Relaxed surfaces of Ti2ZnN (P63/mmc)

Miller indices refer to the conventional cell with roughly a = 3.0 Å, c = 13.2 Å. A slab's termination, or an adsorbate's site, needn't be the most stable one. Unless it was free, the lattice is the bulk crystal's, which may come from another functional.

A (10-10) slab (6 N, 12 Ti and 6 Zn atoms), relaxed in RPBE:
24
Lattice="3.0449 0 0 0 13.5262 0 0 0 23.49" pbc="T T F"
Zn 1.522 10.145 8.158
Ti 0 7.845 8.398
Ti 0 12.444 8.398
N 1.522 0.128 9.012
N 1.522 6.635 9.012
Ti 0 1.131 10.018
Ti 0 5.632 10.018
Zn 0 10.145 10.322
Ti 1.522 7.876 10.822
Ti 1.522 12.413 10.822
Zn 1.522 3.382 10.903
N 0 0 11.745
N 0 6.763 11.745
Zn 1.522 10.145 12.587
Ti 1.522 1.113 12.668
Ti 1.522 5.65 12.668
Zn 0 3.382 13.168
Ti 0 7.894 13.472
Ti 0 12.395 13.472
N 1.522 6.891 14.478
N 1.522 13.398 14.478
Ti 0 1.082 15.092
Ti 0 5.681 15.092
Zn 1.522 3.382 15.332

A (10-10) slab with O added as an adsorbate (12 N, 1 O, 24 Ti and 12 Zn atoms), relaxed in RPBE with the first 32 atoms held:
49
Lattice="6.0899 0 0 0 13.5262 0 0 0 23.49" pbc="T T F"
Zn 1.522 10.145 6.908
Zn 4.567 10.145 6.908
Ti 0 7.845 7.148
Ti 3.045 7.845 7.148
Ti 0 12.444 7.148
Ti 3.045 12.444 7.148
N 1.522 0.128 7.762
N 4.567 0.128 7.762
N 1.522 6.635 7.762
N 4.567 6.635 7.762
Ti 0 1.131 8.768
Ti 3.045 1.131 8.768
Ti 0 5.632 8.768
Ti 3.045 5.632 8.768
Zn 0 10.145 9.072
Zn 3.045 10.145 9.072
Ti 1.522 7.876 9.572
Ti 4.567 7.876 9.572
Ti 1.522 12.413 9.572
Ti 4.567 12.413 9.572
Zn 1.522 3.382 9.653
Zn 4.567 3.382 9.653
N 0 0 10.495
N 3.045 0 10.495
N 0 6.763 10.495
N 3.045 6.763 10.495
Zn 1.522 10.145 11.337
Zn 4.567 10.145 11.337
Ti 1.522 1.113 11.418
Ti 4.567 1.113 11.418
Ti 1.522 5.65 11.418
Ti 4.567 5.65 11.418
Zn 0.128 3.376 12.065
Zn 2.917 3.376 12.062
Ti 3.05 7.884 12.226
Ti 6.084 7.885 12.226
Ti 3.071 12.401 12.216
Ti 6.065 12.401 12.216
N 1.523 13.355 13.123
N 1.522 6.879 13.215
N 4.567 6.881 13.244
N 4.568 13.407 13.259
Ti 0.116 1.073 13.938
Ti 2.93 1.072 13.937
Ti 0.02 5.676 13.852
Ti 3.024 5.676 13.852
Zn 4.567 3.398 14.023
Zn 1.524 3.64 14.907
O 1.524 1.603 15.171

A (10-10) slab (12 N, 24 Ti and 12 Zn atoms), relaxed in RPBE with the first 32 atoms held:
48
Lattice="6.0899 0 0 0 13.5262 0 0 0 23.49" pbc="T T F"
Zn 1.522 10.145 6.908
Zn 4.567 10.145 6.908
Ti 0 7.845 7.148
Ti 3.045 7.845 7.148
Ti 0 12.444 7.148
Ti 3.045 12.444 7.148
N 1.522 0.128 7.762
N 4.567 0.128 7.762
N 1.522 6.635 7.762
N 4.567 6.635 7.762
Ti 0 1.131 8.768
Ti 3.045 1.131 8.768
Ti 0 5.632 8.768
Ti 3.045 5.632 8.768
Zn 0 10.145 9.072
Zn 3.045 10.145 9.072
Ti 1.522 7.876 9.572
Ti 4.567 7.876 9.572
Ti 1.522 12.413 9.572
Ti 4.567 12.413 9.572
Zn 1.522 3.382 9.653
Zn 4.567 3.382 9.653
N 0 0 10.495
N 3.045 0 10.495
N 0 6.763 10.495
N 3.045 6.763 10.495
Zn 1.522 10.145 11.337
Zn 4.567 10.145 11.337
Ti 1.522 1.113 11.418
Ti 4.567 1.113 11.418
Ti 1.522 5.65 11.418
Ti 4.567 5.65 11.418
Zn 3.046 3.381 11.921
Zn 6.089 3.381 11.921
Ti 0 7.896 12.221
Ti 3.045 7.896 12.222
Ti 0 12.394 12.222
Ti 3.045 12.394 12.222
N 1.522 6.893 13.228
N 4.567 6.893 13.228
N 1.522 13.397 13.228
N 4.567 13.396 13.228
Ti 0 1.078 13.841
Ti 3.045 1.078 13.841
Ti 0 5.685 13.841
Ti 3.045 5.685 13.841
Zn 1.522 3.382 14.088
Zn 4.568 3.382 14.087
